Relaxed point defects in Co28Ni (I-43m)

Each is one defect in a periodic cell, named by the atoms that it adds and removes. Nearby atoms may have rearranged, and its site needn't be the most stable one. Unless it was free, the lattice is the bulk crystal's, which may come from another functional.

Cu in place of one Co atom (Co55CuNi2, net moment 100.9 μB), relaxed in r2SCAN:
58
Lattice="0 0 -8.5733 0 8.5733 0 8.5733 8.5733 -8.5733" pbc="T T T"
Co 7.796 10.998 -16.358
Co 7.037 7.037 -15.6
Co 7.796 9.362 -14.722
Co 5.52 8.917 -14.077
Co 8.214 11.649 -14.071
Co 6.697 13.635 -13.64
Co 7.35 7.35 -13.207
Co 7.353 9.793 -12.501
Co 5.055 10.446 -12.091
Co 6.697 12.08 -12.085
Co 5.501 8.222 -11.646
Co 3.069 8.917 -11.626
Co 8.222 14.074 -11.646
Co 5.829 5.829 -11.318
Co 7.791 7.791 -10.988
Co 3.506 5.062 -10.45
Co 5.062 12.08 -10.45
Co 1.547 7.037 -10.11
Co 7.037 10.12 -10.11
Co 3.939 7.35 -9.796
Co 4.646 9.793 -9.794
Co 7.35 12.513 -9.796
Co 0.788 2.425 -9.35
Co 6.158 7.791 -9.355
Co 2.425 9.362 -9.35
Co 7.791 14.732 -9.355
Co 3.075 3.075 -8.933
Co 5.501 5.501 -8.925
Ni 8.566 8.566 -8.581
Co 3.069 5.52 -8.23
Co 5.52 11.643 -8.23
Co 0.772 6.175 -7.801
Co 2.425 7.796 -7.785
Co 6.175 9.345 -7.801
Co 1.208 3.984 -7.365
Co 4.646 7.353 -7.354
Co 3.984 9.782 -7.365
Co 7.353 13.219 -7.354
Cu 1.545 1.545 -7.028
Co 3.495 3.495 -6.717
Co 5.055 5.055 -6.701
Co 0.788 7.796 -6.148
Co 2.741 5.819 -5.832
Co 5.819 11.315 -5.832
Co 0.343 5.52 -5.504
Co 3.075 8.214 -5.498
Co 1.856 3.495 -5.079
Co 5.062 6.697 -5.067
Co 3.495 10.429 -5.079
Co 1.208 1.208 -4.59
Ni 4.281 4.281 -4.292
Co 1.22 7.353 -3.927
Co 1.872 5.055 -3.518
Co 3.506 6.697 -3.511
Co 0.343 3.069 -3.053
Co 2.741 2.741 -2.754
Co 0.772 0.772 -2.398
Co 1.22 4.646 -1.22

Cu in place of one Ni atom (Co56CuNi, net moment 102.3 μB), relaxed in r2SCAN:
58
Lattice="0 0 -8.5733 0 8.5733 0 8.5733 8.5733 -8.5733" pbc="T T T"
Co 7.799 10.998 -16.366
Co 7.357 13.21 -15.925
Co 7.026 15.598 -15.594
Co 7.799 9.355 -14.723
Co 5.83 11.323 -14.398
Co 5.51 8.925 -14.077
Co 8.228 11.644 -14.077
Co 5.069 6.704 -13.637
Co 6.706 13.641 -13.637
Co 7.358 15.929 -13.205
Ni 4.291 12.862 -12.859
Co 7.358 9.796 -12.511
Co 3.513 6.704 -12.08
Co 5.069 10.448 -12.08
Co 6.706 12.084 -12.08
Co 5.509 8.226 -11.64
Co 3.073 8.925 -11.64
Co 8.228 14.081 -11.64
Co 2.751 11.323 -11.319
Co 5.83 14.402 -11.319
Co 7.799 16.37 -10.994
Co 3.513 5.067 -10.444
Co 5.069 12.084 -10.444
Co 1.556 7.024 -10.124
Co 7.026 10.127 -10.123
Co 1.224 4.636 -9.792
Co 3.944 7.355 -9.792
Co 4.638 9.796 -9.792
Co 7.358 12.516 -9.792
Co 0.783 2.425 -9.351
Co 6.155 7.797 -9.351
Co 2.427 9.355 -9.351
Co 7.799 14.727 -9.351
Co 3.072 11.644 -8.922
Co 5.509 14.081 -8.921
Cu 0.004 8.576 -8.572
Co 3.073 5.507 -8.222
Co 5.509 11.644 -8.222
Co 0.783 6.153 -7.793
Co 2.427 7.797 -7.793
Co 6.155 9.355 -7.793
Co 1.224 3.942 -7.352
Co 4.638 7.356 -7.352
Co 3.945 9.796 -7.352
Co 1.556 10.128 -7.02
Co 3.512 12.084 -6.7
Co 5.069 13.64 -6.7
Co 0.783 7.797 -6.149
Co 2.751 5.829 -5.825
Co 0.354 5.508 -5.504
Co 3.073 8.226 -5.504
Co 1.876 3.511 -5.063
Co 3.513 10.448 -5.064
Co 1.225 9.796 -4.632
Co 1.225 7.356 -3.938
Co 1.876 5.067 -3.507
Co 0.354 3.071 -3.067
Co 0.783 9.355 -2.421
